Relaxed crystal structures

Ba2SiSe2S2 (P21/m), relaxed in r2SCAN:
{"group": "P2_1/m", "cell": {"a": 6.921, "b": 6.855, "c": 9.058, "beta": 108.7}, "sites": [["Ba", "2e", 0.2088, 0.25, 0.0418], ["Ba", "2e", 0.2699, 0.25, 0.5695], ["Si", "2e", 0.7986, 0.25, 0.2111], ["Se", "2e", 0.5927, 0.25, 0.3632], ["Se", "2e", 0.6425, 0.25, 0.9478], ["S", "4f", 0.0072, 0.504, 0.7322]]}

Ba3Si4P6 (P21/m), relaxed in r2SCAN:
{"group": "P2_1/m", "cell": {"a": 7.552, "b": 7.329, "c": 11.589, "beta": 99.34}, "sites": [["Ba", "2e", 0.0018, 0.25, 0.0062], ["Ba", "2e", 0.4122, 0.25, 0.648], ["Ba", "2e", 0.9081, 0.25, 0.6371], ["Si", "2e", 0.3227, 0.25, 0.2975], ["Si", "2e", 0.8258, 0.25, 0.2974], ["Si", "4f", 0.4772, 0.5784, 0.9097], ["P", "2e", 0.1031, 0.25, 0.4129], ["P", "2e", 0.6029, 0.25, 0.4132], ["P", "4f", 0.2027, 0.5022, 0.8178], ["P", "4f", 0.2939, 0.0024, 0.1823]]}

BaZrTeO6 (P-31c), relaxed in r2SCAN:
{"group": "P-31c", "cell": {"a": 5.449, "c": 11.317}, "sites": [["Ba", "2b", 0, 0, 0], ["Zr", "2c", "1/3", "2/3", 0.25], ["Te", "2d", "2/3", "1/3", 0.25], ["O", "12i", 0.0241, 0.3981, 0.6527]]}

Ba2SiS4 (P21/m), relaxed in r2SCAN:
{"group": "P2_1/m", "cell": {"a": 6.679, "b": 6.781, "c": 8.931, "beta": 108.82}, "sites": [["Ba", "2e", 0.2084, 0.25, 0.0389], ["Ba", "2e", 0.2948, 0.25, 0.5778], ["Si", "2e", 0.7985, 0.25, 0.2149], ["S", "2e", 0.589, 0.25, 0.3511], ["S", "2e", 0.65, 0.25, 0.9642], ["S", "4f", -0.0003, 0.5017, 0.7249]]}
